Relaxed structures from a DFT study of Zn on Ga's site in free-standing monolayer GaSe

They can include metastable forms and reference structures, such as a clean host or a free molecule. Learned potentials proposed many of the starting structures, and made any amorphous part.

A slab (Ga71Se72Zn, charge +2, net moment 1 μB), relaxed in r2SCAN+rVV10:
144
Lattice="22.5035 0 0 -11.2517 19.4886 0 0 0 21" pbc="T T F"
Se 3.769 2.176 8.098
Se 7.501 2.164 8.108
Se 11.251 2.159 8.107
Se 15.001 2.164 8.108
Se 18.734 2.176 8.098
Se -0.001 2.295 8.142
Se -1.883 5.415 8.114
Se 1.882 5.415 8.115
Se 5.625 5.414 8.106
Se 9.37 5.41 8.138
Se 13.131 5.41 8.14
Se 16.878 5.415 8.108
Se -0.001 8.647 8.122
Se -3.756 8.66 8.093
Se 3.755 8.659 8.093
Se 7.496 8.664 8.105
Se 11.251 8.667 8.137
Se 15.007 8.665 8.106
Se -5.63 11.906 8.093
Se -1.884 11.905 8.139
Se 1.882 11.905 8.142
Se 5.629 11.905 8.094
Se 9.375 11.908 8.106
Se 13.128 11.909 8.107
Se 7.502 15.15 8.116
Se 11.251 15.135 8.098
Se -7.503 15.15 8.114
Se -3.763 15.164 8.121
Se -0.001 15.166 8.139
Se 3.762 15.164 8.122
Se -9.265 18.34 8.142
Se 9.263 18.34 8.139
Se -5.621 18.41 8.114
Se -1.875 18.41 8.092
Se 1.873 18.41 8.092
Se 5.62 18.41 8.115
Ga -0.001 -0.001 8.505
Ga 7.52 0.001 9.273
Ga 14.982 0.002 9.273
Ga 3.841 0.064 9.322
Ga 18.663 0.064 9.322
Ga 9.378 3.233 9.269
Ga 13.123 3.232 9.268
Ga 1.975 3.293 9.322
Ga 5.649 3.262 9.279
Ga 16.853 3.262 9.279
Ga 20.526 3.294 9.322
Ga -0.001 6.486 9.286
Ga 3.762 6.51 9.273
Ga 7.488 6.507 9.269
Ga 11.25 6.497 9.264
Ga 15.014 6.507 9.269
Ga 18.741 6.511 9.274
Ga -5.621 9.747 9.267
Ga -1.886 9.724 9.267
Ga 1.885 9.723 9.267
Ga 5.621 9.746 9.267
Ga 9.36 9.749 9.269
Ga 13.141 9.749 9.269
Ga -3.774 12.994 9.267
Ga -0.002 12.993 9.261
Ga 3.773 12.994 9.267
Ga 7.495 12.973 9.274
Ga 11.25 12.963 9.279
Ga 15.009 12.974 9.273
Ga 9.387 16.13 9.322
Ga 13.116 16.128 9.322
Ga -5.634 16.244 9.285
Ga 5.633 16.245 9.286
Ga -1.889 16.259 9.267
Ga 1.887 16.259 9.267
Ga -0.001 19.48 9.266
Ga 3.796 0.022 11.748
Ga 18.708 0.023 11.748
Ga 9.376 3.232 11.704
Ga 13.125 3.231 11.704
Ga 1.917 3.275 11.749
Ga 5.635 3.254 11.717
Ga 16.867 3.253 11.716
Ga 20.585 3.276 11.748
Ga -3.759 6.513 11.706
Ga -0.001 6.488 11.717
Ga 3.759 6.512 11.705
Ga 7.487 6.506 11.704
Ga 11.25 6.497 11.706
Ga 15.016 6.506 11.704
Ga -5.62 9.748 11.698
Ga -1.886 9.726 11.703
Ga 1.885 9.725 11.703
Ga 5.621 9.747 11.698
Ga 9.361 9.751 11.703
Ga 13.14 9.751 11.704
Ga -7.491 12.976 11.706
Ga -3.773 12.993 11.703
Ga -0.002 12.993 11.704
Ga 3.772 12.993 11.703
Ga 7.492 12.976 11.706
Ga 11.25 12.98 11.717
Ga -5.632 16.243 11.717
Ga 5.632 16.244 11.717
Ga 9.374 16.191 11.748
Ga 13.13 16.188 11.748
Ga -1.887 16.258 11.702
Ga 1.885 16.258 11.703
Ga -3.732 19.486 11.706
Ga -0.001 19.48 11.698
Ga 3.731 19.487 11.706
Zn 0 0.001 12.526
Se 9.371 5.411 12.831
Se 13.131 5.411 12.829
Se 11.251 8.667 12.832
Se -1.882 11.906 12.827
Se 1.88 11.906 12.825
Se -0.001 15.164 12.827
Se 3.769 2.175 12.908
Se 7.505 2.162 12.867
Se 11.251 2.157 12.859
Se 14.997 2.162 12.867
Se 18.733 2.176 12.908
Se -0.001 2.315 12.903
Se -1.894 5.443 12.881
Se 1.893 5.443 12.88
Se 5.626 5.418 12.869
Se 16.877 5.418 12.867
Se -3.759 8.667 12.875
Se -0.001 8.661 12.853
Se 3.758 8.667 12.874
Se 7.494 8.665 12.862
Se 15.008 8.665 12.86
Se -5.626 11.9 12.875
Se 5.625 11.9 12.874
Se 9.372 11.906 12.87
Se 13.131 11.907 12.868
Se -7.485 15.127 12.881
Se 7.485 15.127 12.879
Se 11.251 15.135 12.908
Se -3.751 15.157 12.855
Se 3.75 15.158 12.854
Se -9.247 18.33 12.902
Se 9.248 18.332 12.901
Se -5.591 18.406 12.88
Se -1.867 18.409 12.875
Se 1.866 18.409 12.875
Se 5.591 18.406 12.88

A slab (Ga71Se72Zn, charge +1), relaxed in r2SCAN+rVV10:
144
Lattice="22.5035 0 0 -11.2517 19.4886 0 0 0 21" pbc="T T F"
Se 3.772 2.178 8.103
Se 7.509 2.169 8.107
Se 11.251 2.167 8.101
Se 14.994 2.169 8.107
Se 18.731 2.178 8.103
Se 0 2.294 8.15
Se -1.882 5.421 8.118
Se 1.882 5.421 8.118
Se 5.632 5.419 8.107
Se 9.379 5.415 8.1
Se 13.124 5.415 8.1
Se 16.87 5.419 8.107
Se -3.752 8.666 8.098
Se 0 8.658 8.109
Se 3.752 8.666 8.098
Se 7.502 8.661 8.101
Se 11.251 8.658 8.1
Se 15.001 8.661 8.101
Se -5.623 11.906 8.098
Se -1.875 11.91 8.103
Se 1.874 11.91 8.102
Se 5.622 11.906 8.098
Se 9.375 11.901 8.107
Se 13.128 11.901 8.107
Se -7.498 15.148 8.118
Se 7.498 15.148 8.118
Se 11.251 15.133 8.103
Se -3.754 15.16 8.109
Se 0 15.157 8.102
Se 3.753 15.16 8.109
Se -5.616 18.408 8.118
Se -1.871 18.405 8.098
Se 1.87 18.405 8.098
Se 5.616 18.408 8.118
Se -9.266 18.342 8.151
Se 9.265 18.341 8.15
Ga 0 0 8.53
Ga 7.529 0.006 9.272
Ga 11.251 0.003 9.264
Ga 14.974 0.006 9.271
Ga 3.847 0.064 9.322
Ga 18.656 0.064 9.322
Ga 1.979 3.3 9.322
Ga 5.66 3.268 9.278
Ga 9.387 3.256 9.267
Ga 13.116 3.256 9.267
Ga 16.843 3.268 9.278
Ga 20.524 3.3 9.322
Ga 0 6.507 9.283
Ga 3.769 6.517 9.271
Ga 7.513 6.502 9.267
Ga 11.251 6.496 9.265
Ga 14.99 6.502 9.267
Ga 18.733 6.517 9.271
Ga -1.878 9.747 9.266
Ga 1.877 9.747 9.266
Ga 5.628 9.743 9.264
Ga 9.378 9.731 9.267
Ga 13.125 9.731 9.267
Ga 16.874 9.743 9.264
Ga -3.75 12.989 9.266
Ga 0 12.992 9.265
Ga 3.749 12.989 9.266
Ga 7.492 12.965 9.271
Ga 11.251 12.952 9.278
Ga 15.011 12.965 9.272
Ga 9.383 16.124 9.322
Ga 13.12 16.124 9.322
Ga -5.617 16.235 9.284
Ga -1.872 16.241 9.266
Ga 1.871 16.241 9.266
Ga 5.616 16.235 9.283
Ga 3.802 0.023 11.748
Ga 7.528 0.003 11.703
Ga 11.251 0.003 11.696
Ga 14.974 0.003 11.703
Ga 18.701 0.022 11.748
Ga 1.92 3.281 11.748
Ga 5.646 3.26 11.714
Ga 9.385 3.255 11.699
Ga 13.118 3.255 11.699
Ga 16.857 3.26 11.713
Ga 20.583 3.281 11.748
Ga 0 6.509 11.714
Ga 3.766 6.519 11.703
Ga 7.512 6.5 11.699
Ga 11.251 6.496 11.698
Ga 14.991 6.5 11.699
Ga 18.736 6.519 11.703
Ga -1.878 9.749 11.698
Ga 1.878 9.749 11.698
Ga 5.628 9.743 11.696
Ga 9.378 9.733 11.699
Ga 13.125 9.733 11.699
Ga 16.875 9.743 11.696
Ga -3.748 12.988 11.699
Ga 0 12.992 11.696
Ga 3.748 12.988 11.698
Ga 7.489 12.967 11.703
Ga 11.251 12.969 11.714
Ga 15.013 12.967 11.703
Ga -5.615 16.234 11.714
Ga -1.87 16.24 11.699
Ga 1.87 16.241 11.698
Ga 5.614 16.234 11.714
Ga 9.37 16.184 11.748
Ga 13.133 16.184 11.748
Zn 0 0 12.508
Se 3.773 2.179 12.902
Se 7.513 2.168 12.863
Se 11.251 2.165 12.86
Se 14.99 2.167 12.863
Se 18.73 2.179 12.901
Se 0 2.314 12.894
Se -1.894 5.449 12.873
Se 1.893 5.449 12.873
Se 5.634 5.423 12.863
Se 9.38 5.416 12.863
Se 13.123 5.415 12.863
Se 16.869 5.423 12.863
Se -3.755 8.673 12.864
Se 0 8.672 12.862
Se 3.755 8.673 12.864
Se 7.501 8.662 12.861
Se 11.251 8.658 12.863
Se 15.002 8.662 12.86
Se -5.618 11.9 12.864
Se -1.874 11.911 12.859
Se 1.873 11.911 12.859
Se 5.618 11.9 12.864
Se 9.372 11.898 12.863
Se 13.131 11.898 12.863
Se -7.48 15.125 12.873
Se 7.479 15.124 12.873
Se 11.251 15.131 12.902
Se -3.742 15.153 12.862
Se 0 15.156 12.859
Se 3.742 15.153 12.862
Se -9.249 18.332 12.893
Se 9.248 18.332 12.894
Se -5.587 18.404 12.873
Se -1.863 18.404 12.864
Se 1.863 18.404 12.864
Se 5.586 18.404 12.872

A slab (Ga71Se72Zn, net moment 1 μB), relaxed in r2SCAN+rVV10:
144
Lattice="22.5035 0 0 -11.2517 19.4886 0 0 0 21" pbc="T T F"
Se 3.753 2.165 8.131
Se 7.5 2.165 8.119
Se 11.251 2.166 8.109
Se 15.002 2.165 8.116
Se 18.751 2.167 8.127
Se -1.875 5.418 8.115
Se 1.876 5.418 8.116
Se 5.626 5.412 8.117
Se 9.376 5.413 8.109
Se 13.127 5.413 8.108
Se 16.878 5.413 8.116
Se -3.751 8.663 8.109
Se 0 8.658 8.117
Se 3.751 8.662 8.108
Se 7.502 8.661 8.108
Se 11.252 8.662 8.108
Se 15.001 8.662 8.108
Se -5.626 11.91 8.111
Se -1.876 11.91 8.108
Se 1.875 11.91 8.108
Se 5.625 11.909 8.108
Se 9.377 11.911 8.117
Se 13.127 11.911 8.118
Se -7.498 15.156 8.119
Se -3.754 15.16 8.121
Se -0.001 15.158 8.109
Se 3.753 15.16 8.118
Se 7.498 15.155 8.116
Se 11.253 15.156 8.13
Se -5.622 18.404 8.12
Se -1.875 18.406 8.111
Se 1.874 18.406 8.11
Se 5.621 18.404 8.115
Se 0 2.172 8.223
Se -9.37 18.402 8.228
Se 9.371 18.402 8.224
Ga -0.001 0.001 9.345
Ga 3.794 0.015 9.317
Ga 7.507 -0.001 9.279
Ga 11.252 0.001 9.27
Ga 14.996 -0.001 9.276
Ga 18.709 0.016 9.311
Ga 9.378 3.249 9.272
Ga 13.125 3.249 9.27
Ga 1.911 3.277 9.313
Ga 5.631 3.251 9.285
Ga 16.872 3.251 9.281
Ga 20.593 3.278 9.312
Ga -3.753 6.502 9.275
Ga 0 6.495 9.284
Ga 3.753 6.502 9.275
Ga 7.503 6.497 9.271
Ga 11.252 6.496 9.268
Ga 15 6.498 9.27
Ga -5.627 9.744 9.268
Ga -1.877 9.746 9.271
Ga 1.877 9.746 9.27
Ga 5.627 9.744 9.267
Ga 9.377 9.742 9.27
Ga 13.127 9.742 9.271
Ga -7.497 12.988 9.278
Ga -3.75 12.99 9.272
Ga 0 12.992 9.268
Ga 3.75 12.99 9.27
Ga 7.497 12.987 9.276
Ga 11.252 12.986 9.284
Ga -5.626 16.241 9.289
Ga -1.873 16.241 9.273
Ga 1.873 16.241 9.271
Ga 5.626 16.241 9.285
Ga 9.368 16.195 9.313
Ga 13.135 16.195 9.317
Ga 3.783 -0.001 11.744
Ga 11.252 0.001 11.701
Ga 18.722 0 11.738
Ga 5.627 3.249 11.717
Ga 9.378 3.25 11.703
Ga 13.125 3.25 11.702
Ga 16.876 3.249 11.714
Ga -1.89 3.275 11.739
Ga 1.891 3.274 11.74
Ga -3.753 6.506 11.707
Ga 0 6.499 11.717
Ga 3.753 6.506 11.708
Ga 7.503 6.497 11.702
Ga 11.252 6.496 11.699
Ga 15 6.497 11.701
Ga -5.627 9.744 11.7
Ga -1.877 9.747 11.702
Ga 1.877 9.748 11.701
Ga 5.627 9.744 11.698
Ga 9.377 9.742 11.701
Ga 13.127 9.742 11.702
Ga -7.493 12.985 11.711
Ga -3.748 12.989 11.704
Ga 0 12.992 11.7
Ga 3.749 12.989 11.701
Ga 7.493 12.985 11.708
Ga 11.252 12.99 11.716
Ga -9.36 16.213 11.744
Ga -5.623 16.239 11.723
Ga -1.872 16.24 11.704
Ga 1.872 16.24 11.702
Ga 5.624 16.239 11.718
Ga 9.361 16.213 11.74
Ga -3.74 19.485 11.711
Ga 3.741 19.486 11.708
Zn 0.003 -0.001 11.882
Se 0.001 2.222 12.837
Se -9.325 18.376 12.843
Se 9.327 18.378 12.835
Se 3.761 2.172 12.892
Se 7.508 2.166 12.867
Se 11.252 2.166 12.862
Se 14.995 2.165 12.864
Se 18.742 2.171 12.888
Se -1.886 5.444 12.886
Se 1.886 5.443 12.886
Se 5.629 5.42 12.865
Se 9.378 5.415 12.861
Se 13.125 5.415 12.86
Se 16.874 5.42 12.863
Se -3.754 8.67 12.863
Se 0 8.671 12.862
Se 3.754 8.67 12.863
Se 7.501 8.662 12.86
Se 11.252 8.66 12.861
Se 15.002 8.661 12.861
Se -5.62 11.902 12.865
Se -1.873 11.91 12.862
Se 1.873 11.911 12.861
Se 5.62 11.902 12.863
Se 9.372 11.903 12.865
Se 13.13 11.903 12.866
Se -7.48 15.132 12.891
Se 7.48 15.133 12.887
Se 11.251 15.145 12.892
Se -3.742 15.152 12.865
Se 0.001 15.155 12.862
Se 3.743 15.153 12.862
Se -5.593 18.4 12.891
Se -1.865 18.404 12.866
Se 1.867 18.404 12.864
Se 5.595 18.401 12.886

A slab (Ga71Se72Zn, net moment 1 μB), relaxed in HSE06:
144
Lattice="22.6561 0 0 -11.328 19.6207 0 0 0 21" pbc="T T F"
Se 3.78 2.179 8.124
Se 7.551 2.178 8.116
Se 11.327 2.18 8.104
Se 15.104 2.18 8.111
Se 18.878 2.181 8.117
Se 5.665 5.447 8.11
Se 9.44 5.449 8.103
Se 13.216 5.45 8.102
Se 16.991 5.449 8.108
Se -1.888 5.454 8.107
Se 1.89 5.454 8.104
Se -3.777 8.722 8.1
Se -0.001 8.717 8.106
Se 3.778 8.72 8.097
Se 7.555 8.719 8.099
Se 11.329 8.721 8.102
Se 15.103 8.721 8.101
Se -5.665 11.992 8.106
Se -1.89 11.992 8.101
Se 1.888 11.992 8.098
Se 5.665 11.99 8.099
Se 9.443 11.992 8.111
Se 13.217 11.993 8.113
Se -7.548 15.259 8.119
Se -3.781 15.264 8.117
Se -0.002 15.262 8.103
Se 3.779 15.263 8.11
Se 7.55 15.258 8.111
Se 11.33 15.259 8.126
Se -5.66 18.528 8.118
Se -1.889 18.531 8.108
Se 1.886 18.531 8.105
Se 5.66 18.529 8.109
Se 0.002 2.197 8.203
Se -9.422 18.521 8.21
Se 9.426 18.521 8.205
Ga 5.666 9.81 9.25
Ga 0.001 0 9.277
Ga 3.822 0.017 9.31
Ga 7.558 -0.001 9.27
Ga 11.328 0.001 9.259
Ga 15.098 -0.001 9.263
Ga 18.835 0.017 9.3
Ga 1.927 3.301 9.3
Ga 5.669 3.272 9.274
Ga 9.442 3.271 9.261
Ga 13.213 3.271 9.258
Ga 16.987 3.273 9.267
Ga 20.731 3.299 9.299
Ga -3.779 6.546 9.259
Ga 0.002 6.54 9.265
Ga 3.779 6.545 9.257
Ga 7.554 6.541 9.256
Ga 11.328 6.541 9.254
Ga 15.102 6.542 9.255
Ga -5.665 9.81 9.255
Ga -1.89 9.812 9.254
Ga 1.89 9.812 9.251
Ga 9.441 9.809 9.256
Ga 13.216 9.809 9.258
Ga -7.549 13.076 9.269
Ga -3.776 13.079 9.261
Ga 0 13.081 9.253
Ga 3.777 13.078 9.253
Ga 7.55 13.075 9.261
Ga 11.329 13.075 9.274
Ga 9.433 16.303 9.306
Ga 13.224 16.303 9.312
Ga -5.664 16.351 9.281
Ga -1.887 16.352 9.262
Ga 1.886 16.351 9.257
Ga 5.665 16.35 9.271
Ga 11.328 0.001 11.714
Ga 18.848 -0.001 11.75
Ga -1.902 3.297 11.75
Ga 5.664 3.27 11.732
Ga 9.442 3.272 11.717
Ga 13.214 3.272 11.714
Ga 16.992 3.27 11.725
Ga 0.001 6.544 11.724
Ga 7.554 6.541 11.712
Ga 11.328 6.541 11.711
Ga 15.102 6.541 11.711
Ga -3.778 6.551 11.716
Ga 3.78 6.55 11.714
Ga -5.664 9.81 11.71
Ga -1.889 9.813 11.71
Ga 1.89 9.813 11.707
Ga 5.666 9.809 11.705
Ga 9.44 9.808 11.712
Ga 13.216 9.808 11.714
Ga -7.544 13.073 11.726
Ga -3.774 13.077 11.716
Ga 0 13.08 11.709
Ga 3.774 13.077 11.709
Ga 7.545 13.072 11.718
Ga 11.328 13.079 11.732
Ga -5.661 16.349 11.74
Ga 5.662 16.348 11.73
Ga -1.885 16.35 11.718
Ga 1.885 16.35 11.713
Ga -3.766 19.618 11.728
Ga 3.766 19.618 11.72
Ga 3.809 0 11.76
Ga 1.905 3.298 11.751
Ga -9.424 16.322 11.762
Ga 9.424 16.322 11.756
Zn 0.003 -0.001 11.953
Se 3.786 2.188 12.901
Se 7.559 2.181 12.874
Se 11.329 2.181 12.868
Se 15.098 2.18 12.868
Se 18.87 2.186 12.893
Se 0.001 2.256 12.857
Se -1.898 5.482 12.886
Se 1.9 5.483 12.887
Se 5.667 5.458 12.868
Se 9.441 5.452 12.866
Se 13.215 5.452 12.865
Se 16.99 5.456 12.866
Se -3.778 8.728 12.866
Se 0.001 8.729 12.862
Se 3.78 8.729 12.862
Se 7.552 8.721 12.863
Se 11.328 8.719 12.865
Se 15.105 8.72 12.865
Se -5.657 11.981 12.871
Se -1.884 11.99 12.865
Se 1.887 11.99 12.862
Se 5.658 11.982 12.864
Se 9.436 11.983 12.87
Se 13.22 11.983 12.873
Se -7.53 15.233 12.9
Se 7.529 15.233 12.892
Se 11.327 15.247 12.903
Se -3.767 15.255 12.873
Se 0.001 15.257 12.867
Se 3.768 15.254 12.865
Se -9.374 18.493 12.867
Se -5.63 18.525 12.901
Se -1.877 18.529 12.874
Se 1.88 18.529 12.869
Se 5.631 18.524 12.89
Se 9.375 18.494 12.858

A slab (Ga71Se72Zn, charge -1), relaxed in r2SCAN+rVV10:
144
Lattice="22.5035 0 0 -11.2517 19.4886 0 0 0 21" pbc="T T F"
Se 0 2.155 8.069
Se 3.737 2.158 8.122
Se 7.496 2.165 8.096
Se 11.252 2.166 8.096
Se 15.009 2.165 8.097
Se 18.767 2.158 8.123
Se -1.874 5.405 8.109
Se 1.874 5.406 8.11
Se 5.623 5.409 8.096
Se 9.376 5.413 8.096
Se 13.128 5.413 8.096
Se 16.881 5.409 8.096
Se -3.749 8.66 8.093
Se 0 8.66 8.096
Se 3.75 8.661 8.093
Se 7.501 8.662 8.097
Se 11.252 8.663 8.096
Se 15.003 8.662 8.096
Se -5.626 11.911 8.093
Se -1.875 11.909 8.094
Se 1.876 11.91 8.095
Se 5.627 11.911 8.093
Se 9.379 11.916 8.097
Se 13.125 11.915 8.097
Se -7.507 15.163 8.106
Se -3.752 15.159 8.095
Se 0.001 15.158 8.095
Se 3.753 15.159 8.096
Se 7.507 15.163 8.108
Se 11.252 15.174 8.122
Se -9.387 18.412 8.073
Se -5.633 18.409 8.107
Se -1.876 18.406 8.092
Se 1.878 18.406 8.093
Se 5.634 18.409 8.107
Se 9.387 18.412 8.075
Ga -1.835 3.225 9.276
Ga 1.835 3.225 9.275
Ga 5.611 3.24 9.261
Ga 9.37 3.244 9.253
Ga 13.134 3.244 9.253
Ga 16.893 3.24 9.261
Ga -3.744 6.491 9.257
Ga 0 6.49 9.262
Ga 3.746 6.492 9.256
Ga 7.494 6.493 9.253
Ga 11.252 6.497 9.252
Ga 15.009 6.493 9.253
Ga -5.622 9.746 9.251
Ga -1.874 9.742 9.253
Ga 1.875 9.742 9.253
Ga 5.623 9.747 9.251
Ga 9.376 9.752 9.253
Ga 13.128 9.752 9.253
Ga -7.502 13.001 9.256
Ga -3.752 12.995 9.252
Ga 0 12.993 9.252
Ga 3.753 12.995 9.253
Ga 7.503 13.001 9.257
Ga 11.252 13.01 9.262
Ga -5.631 16.244 9.259
Ga -1.878 16.241 9.252
Ga 1.879 16.241 9.253
Ga 5.632 16.245 9.261
Ga -9.376 16.286 9.273
Ga 9.377 16.285 9.275
Ga -7.54 19.466 9.274
Ga -3.758 19.486 9.255
Ga 0 19.485 9.251
Ga 3.759 19.486 9.256
Ga 7.54 19.467 9.276
Ga 0 0.005 9.384
Ga -1.821 3.221 11.714
Ga 1.821 3.221 11.713
Ga 5.608 3.239 11.69
Ga 9.37 3.244 11.684
Ga 13.134 3.244 11.684
Ga 16.896 3.238 11.69
Ga -3.744 6.494 11.686
Ga 0 6.492 11.694
Ga 3.745 6.495 11.686
Ga 7.495 6.493 11.684
Ga 11.252 6.497 11.683
Ga 15.009 6.493 11.684
Ga -5.622 9.746 11.682
Ga -1.874 9.743 11.684
Ga 1.875 9.743 11.685
Ga 5.622 9.747 11.682
Ga 9.376 9.752 11.684
Ga 13.128 9.752 11.684
Ga -7.499 12.999 11.685
Ga -3.751 12.994 11.684
Ga 0 12.993 11.683
Ga 3.752 12.994 11.685
Ga 7.5 12.999 11.686
Ga 11.252 13.014 11.691
Ga -5.63 16.243 11.691
Ga -1.877 16.241 11.684
Ga 1.877 16.241 11.684
Ga 5.63 16.244 11.694
Ga -9.371 16.297 11.711
Ga 9.373 16.299 11.713
Ga -7.548 19.457 11.711
Ga -3.754 19.484 11.685
Ga 0 19.485 11.682
Ga 3.756 19.484 11.686
Ga 7.549 19.456 11.714
Zn 0.003 0.001 11.778
Se 3.742 2.161 12.84
Se 7.5 2.164 12.844
Se 11.252 2.165 12.838
Se 15.004 2.164 12.844
Se 18.761 2.161 12.842
Se -1.882 5.423 12.845
Se 1.882 5.423 12.843
Se 5.625 5.413 12.845
Se 9.376 5.413 12.84
Se 13.128 5.413 12.84
Se 16.879 5.413 12.844
Se -3.751 8.665 12.842
Se 0 8.668 12.845
Se 3.752 8.666 12.843
Se 7.501 8.662 12.838
Se 11.252 8.662 12.84
Se 15.003 8.662 12.838
Se -5.623 11.907 12.842
Se -1.875 11.91 12.841
Se 1.875 11.91 12.841
Se 5.624 11.907 12.843
Se 9.376 11.912 12.845
Se 13.128 11.912 12.844
Se -7.495 15.147 12.844
Se 7.496 15.147 12.845
Se -3.746 15.155 12.844
Se 0 15.157 12.84
Se 3.746 15.155 12.845
Se 11.252 15.168 12.841
Se -5.613 18.406 12.843
Se -1.871 18.405 12.842
Se 1.872 18.405 12.842
Se 5.614 18.407 12.846
Se 0 2.202 12.931
Se -9.344 18.387 12.925
Se 9.347 18.389 12.925

A slab (Ga71Se72Zn, charge -1), relaxed in HSE06:
144
Lattice="22.6561 0 0 -11.328 19.6207 0 0 0 21" pbc="T T F"
Se -0.001 2.172 8.06
Se 3.761 2.17 8.115
Se 7.545 2.179 8.083
Se 11.328 2.18 8.081
Se 15.111 2.179 8.083
Se 18.895 2.171 8.113
Se -1.887 5.443 8.095
Se 1.886 5.443 8.096
Se 5.66 5.445 8.082
Se 9.439 5.449 8.08
Se 13.218 5.449 8.08
Se 16.996 5.445 8.083
Se -3.775 8.719 8.078
Se 0 8.719 8.081
Se 3.775 8.719 8.078
Se 7.552 8.72 8.08
Se 11.328 8.722 8.08
Se 15.104 8.721 8.081
Se -5.665 11.992 8.079
Se -1.888 11.991 8.08
Se 1.888 11.991 8.079
Se 5.665 11.992 8.078
Se 9.443 11.997 8.083
Se 13.214 11.997 8.083
Se -7.558 15.266 8.097
Se -3.778 15.262 8.083
Se 0 15.261 8.08
Se 3.778 15.262 8.082
Se 7.558 15.266 8.096
Se 11.329 15.278 8.115
Se -9.448 18.535 8.065
Se -5.672 18.533 8.097
Se -1.89 18.531 8.079
Se 1.89 18.531 8.079
Se 5.671 18.533 8.096
Se 9.448 18.536 8.063
Ga 5.648 3.261 9.242
Ga 9.434 3.266 9.231
Ga 13.222 3.266 9.231
Ga 17.008 3.261 9.242
Ga -3.77 6.536 9.236
Ga 0 6.535 9.242
Ga 3.77 6.536 9.236
Ga 7.545 6.537 9.231
Ga 11.328 6.54 9.23
Ga 15.111 6.537 9.231
Ga -5.661 9.812 9.23
Ga -1.887 9.808 9.231
Ga 1.887 9.808 9.231
Ga 5.661 9.812 9.229
Ga 9.44 9.818 9.231
Ga 13.217 9.818 9.231
Ga -7.553 13.089 9.237
Ga -3.778 13.083 9.232
Ga 0 13.081 9.23
Ga 3.778 13.083 9.231
Ga 7.553 13.088 9.236
Ga 11.328 13.098 9.243
Ga -5.669 16.354 9.243
Ga -1.89 16.351 9.232
Ga 1.891 16.351 9.231
Ga 5.67 16.354 9.242
Ga -3.783 19.618 9.237
Ga 0 19.617 9.23
Ga 3.784 19.618 9.236
Ga -1.848 3.249 9.259
Ga 1.846 3.248 9.259
Ga -9.438 16.397 9.261
Ga 9.439 16.397 9.26
Ga -7.592 19.596 9.261
Ga 7.591 19.597 9.26
Ga -0.001 0.004 9.372
Ga -1.835 3.248 11.722
Ga 1.834 3.247 11.722
Ga 5.646 3.26 11.696
Ga 9.434 3.266 11.687
Ga 13.222 3.266 11.687
Ga 17.01 3.26 11.696
Ga -3.77 6.54 11.69
Ga 0 6.537 11.699
Ga 3.771 6.54 11.69
Ga 7.545 6.537 11.687
Ga 11.328 6.54 11.685
Ga 15.111 6.537 11.687
Ga -5.661 9.812 11.685
Ga -1.887 9.809 11.688
Ga 1.887 9.809 11.687
Ga 5.66 9.812 11.685
Ga 9.44 9.818 11.687
Ga 13.216 9.817 11.687
Ga -7.549 13.085 11.691
Ga -3.776 13.081 11.688
Ga 0 13.081 11.686
Ga 3.777 13.082 11.688
Ga 7.549 13.085 11.69
Ga 11.328 13.101 11.697
Ga -9.432 16.405 11.724
Ga -5.666 16.352 11.7
Ga -1.889 16.351 11.688
Ga 1.89 16.35 11.688
Ga 5.667 16.352 11.699
Ga 9.433 16.407 11.723
Ga -7.595 19.586 11.724
Ga -3.778 19.617 11.691
Ga 0 19.617 11.685
Ga 3.779 19.616 11.69
Ga 7.597 19.586 11.723
Zn 0.004 -0.001 11.807
Se 3.768 2.176 12.841
Se 7.552 2.179 12.842
Se 11.328 2.18 12.835
Se 15.104 2.179 12.842
Se 18.887 2.176 12.842
Se -1.896 5.465 12.845
Se 1.896 5.465 12.843
Se 5.663 5.451 12.842
Se 9.44 5.45 12.836
Se 13.216 5.45 12.836
Se 16.993 5.451 12.842
Se -3.777 8.725 12.84
Se 0 8.728 12.842
Se 3.778 8.725 12.84
Se 7.551 8.721 12.834
Se 11.328 8.72 12.836
Se 15.105 8.721 12.835
Se -5.66 11.986 12.84
Se -1.886 11.991 12.838
Se 1.887 11.991 12.837
Se 5.66 11.986 12.84
Se 9.439 11.991 12.842
Se 13.217 11.991 12.842
Se -7.542 15.246 12.847
Se 7.543 15.246 12.844
Se -3.768 15.256 12.844
Se 0 15.259 12.838
Se 3.769 15.256 12.843
Se 11.328 15.269 12.842
Se -5.646 18.53 12.846
Se -1.882 18.53 12.841
Se 1.883 18.53 12.84
Se 5.647 18.53 12.846
Se 0 2.232 12.94
Se -9.393 18.503 12.94
Se 9.396 18.505 12.937
